Relaxed structures from a DFT study of interstitial Pd in Si (Fd-3m)

They can include metastable forms, forms that only their symmetry keeps from distorting, and reference structures, such as a clean host or a free molecule. Many lattices were held, and may come from another functional. Learned potentials proposed many of the starting structures, and made any amorphous part.

A supercell with the defect (1 Pd and 216 Si atoms), relaxed in r2SCAN:
217
Lattice="16.3327 0 0 0 0 16.3327 0 -16.3327 0" pbc="T T T"
Si 6.124 -15.652 0.681
Si 11.568 -15.652 0.682
Si 0.72 -15.611 0.722
Si 3.41 -12.923 0.683
Si 8.846 -12.93 0.681
Si 14.29 -12.927 0.681
Si 0.681 -10.208 0.681
Si 6.124 -10.209 0.682
Si 11.568 -10.208 0.681
Si 3.403 -7.487 0.681
Si 8.837 -7.495 0.684
Si 14.292 -7.49 0.682
Si 0.682 -4.766 0.682
Si 6.124 -4.764 0.681
Si 11.52 -4.811 0.73
Si 3.406 -2.042 0.682
Si 8.844 -2.04 0.682
Si 14.29 -2.047 0.704
Si 4.765 -14.29 2.042
Si 10.208 -14.29 2.041
Si 2.043 -11.567 2.042
Si 7.486 -11.569 2.042
Si 12.93 -11.568 2.042
Si 4.764 -8.847 2.042
Si 10.207 -8.849 2.043
Si 15.653 -8.849 2.043
Si 2.043 -6.126 2.042
Si 7.483 -6.126 2.043
Si 4.765 -3.403 2.043
Si 15.658 -3.408 2.046
Si 7.484 -0.68 2.043
Si 12.927 -0.677 2.044
Si 15.649 -14.277 2.056
Si 12.933 -6.141 2.058
Si 10.191 -3.399 2.058
Si 2.055 -0.683 2.055
Si 3.41 -15.65 3.411
Si 8.846 -15.652 3.403
Si 14.29 -15.652 3.406
Si 0.682 -12.922 3.411
Si 6.125 -12.93 3.404
Si 11.568 -12.93 3.403
Si 3.403 -10.207 3.404
Si 8.846 -10.209 3.404
Si 14.291 -10.209 3.404
Si 0.68 -7.486 3.403
Si 6.123 -7.487 3.404
Si 11.566 -7.495 3.413
Si 3.403 -4.764 3.403
Si 8.837 -4.767 3.413
Si 14.292 -4.765 3.407
Si 0.681 -2.043 3.406
Si 6.125 -2.042 3.404
Si 11.568 -2.04 3.406
Si 2.043 -14.289 4.765
Si 7.486 -14.29 4.763
Si 12.93 -14.289 4.765
Si 4.764 -11.568 4.764
Si 10.207 -11.569 4.764
Si 15.652 -11.565 4.767
Si 12.93 -8.852 4.768
Si 2.042 -8.846 4.764
Si 7.486 -8.847 4.764
Si 4.764 -6.125 4.764
Si 10.207 -6.126 4.766
Si 15.653 -6.126 4.765
Si 2.044 -3.403 4.765
Si 7.481 -3.403 4.768
Si 12.93 -3.403 4.764
Si 4.768 -0.68 4.767
Si 10.207 -0.68 4.765
Si 15.653 -0.68 4.765
Si 0.681 -15.652 6.125
Si 6.125 -15.651 6.125
Si 11.568 -15.652 6.125
Si 3.403 -12.929 6.126
Si 8.846 -12.93 6.125
Si 14.291 -12.929 6.125
Si 0.681 -10.207 6.126
Si 6.124 -10.208 6.125
Si 11.567 -10.209 6.126
Si 3.403 -7.487 6.125
Si 8.845 -7.487 6.126
Si 14.291 -7.488 6.125
Si 0.681 -4.765 6.125
Si 6.123 -4.765 6.127
Si 11.568 -4.764 6.125
Si 3.405 -2.042 6.125
Si 8.845 -2.042 6.125
Si 14.291 -2.042 6.125
Si 4.765 -14.29 7.485
Si 10.207 -14.29 7.484
Si 15.653 -14.289 7.484
Si 2.042 -11.568 7.485
Si 7.486 -11.569 7.485
Si 12.93 -11.566 7.482
Si 4.764 -8.847 7.485
Si 10.208 -8.847 7.486
Si 15.652 -8.848 7.483
Si 2.043 -6.125 7.484
Si 7.486 -6.125 7.486
Si 12.93 -6.126 7.484
Si 4.766 -3.402 7.484
Si 10.206 -3.402 7.484
Si 15.653 -3.403 7.485
Si 2.045 -0.68 7.483
Si 7.483 -0.68 7.482
Si 12.93 -0.68 7.485
Si 3.404 -15.652 8.846
Si 8.839 -15.65 8.84
Si 14.292 -15.65 8.844
Si 0.68 -12.929 8.846
Si 6.124 -12.929 8.847
Si 11.566 -12.923 8.84
Si 3.403 -10.209 8.846
Si 8.846 -10.207 8.847
Si 14.291 -10.208 8.845
Si 0.682 -7.492 8.841
Si 6.125 -7.487 8.847
Si 11.568 -7.487 8.846
Si 3.408 -4.766 8.841
Si 8.846 -4.764 8.847
Si 14.29 -4.765 8.844
Si 0.683 -2.041 8.842
Si 6.125 -2.042 8.845
Si 11.567 -2.042 8.844
Si 2.043 -14.29 10.206
Si 7.484 -14.29 10.207
Si 12.933 -14.278 10.195
Si 4.764 -11.568 10.207
Si 10.207 -11.567 10.207
Si 15.653 -11.566 10.205
Si 2.043 -8.848 10.207
Si 7.486 -8.846 10.207
Si 12.93 -8.848 10.206
Si 4.766 -6.125 10.207
Si 10.208 -6.126 10.207
Si 15.649 -6.136 10.197
Si 2.053 -3.399 10.197
Si 7.485 -3.403 10.206
Si 12.927 -3.406 10.203
Si 4.767 -0.68 10.205
Si 10.195 -0.683 10.195
Si 15.66 -0.674 10.201
Si 11.528 -15.611 11.53
Si 0.715 -4.798 11.536
Si 14.29 -2.037 11.544
Si 0.683 -15.65 11.567
Si 6.124 -15.652 11.569
Si 3.403 -12.93 11.569
Si 8.839 -12.922 11.567
Si 14.292 -12.926 11.567
Si 0.681 -10.208 11.568
Si 6.124 -10.207 11.568
Si 11.568 -10.208 11.569
Si 3.409 -7.492 11.567
Si 8.846 -7.486 11.569
Si 14.29 -7.49 11.568
Si 6.125 -4.765 11.569
Si 11.568 -4.765 11.567
Si 3.407 -2.041 11.567
Si 8.843 -2.043 11.568
Si 4.766 -14.289 12.93
Si 10.194 -14.277 12.934
Si 15.658 -14.285 12.923
Si 2.044 -11.567 12.929
Si 7.482 -11.565 12.93
Si 12.93 -11.568 12.929
Si 4.767 -8.849 12.93
Si 10.207 -8.848 12.93
Si 15.653 -8.848 12.929
Si 2.054 -6.136 12.933
Si 7.485 -6.126 12.93
Si 12.927 -6.128 12.925
Si 4.765 -3.403 12.929
Si 10.205 -3.407 12.925
Si 15.702 -3.447 12.88
Si 2.048 -0.676 12.924
Si 7.485 -0.68 12.929
Si 12.876 -0.622 12.869
Si 3.406 -15.651 14.29
Si 8.843 -15.652 14.293
Si 14.294 -15.627 14.29
Si 0.682 -12.926 14.29
Si 6.125 -12.929 14.291
Si 11.568 -12.927 14.292
Si 3.404 -10.208 14.291
Si 8.845 -10.208 14.291
Si 14.291 -10.208 14.291
Si 0.682 -7.49 14.292
Si 6.125 -7.488 14.291
Si 11.568 -7.489 14.29
Si 3.406 -4.766 14.292
Si 8.844 -4.765 14.29
Si 14.287 -4.787 14.297
Si 0.707 -2.039 14.294
Si 6.125 -2.042 14.291
Si 11.546 -2.046 14.293
Pd 14.26 -2.037 14.326
Si 2.055 -14.277 15.649
Si 10.192 -6.14 15.649
Si 7.485 -14.289 15.652
Si 12.927 -14.288 15.655
Si 4.767 -11.566 15.652
Si 10.206 -11.567 15.652
Si 15.653 -11.568 15.652
Si 7.482 -8.851 15.652
Si 2.044 -8.848 15.652
Si 12.93 -8.847 15.652
Si 4.766 -6.127 15.652
Si 15.657 -6.129 15.657
Si 12.863 -3.473 15.719
Si 2.047 -3.408 15.657
Si 7.486 -3.403 15.652
Si 4.765 -0.68 15.652
Si 10.206 -0.676 15.655
Si 15.715 -0.621 15.708
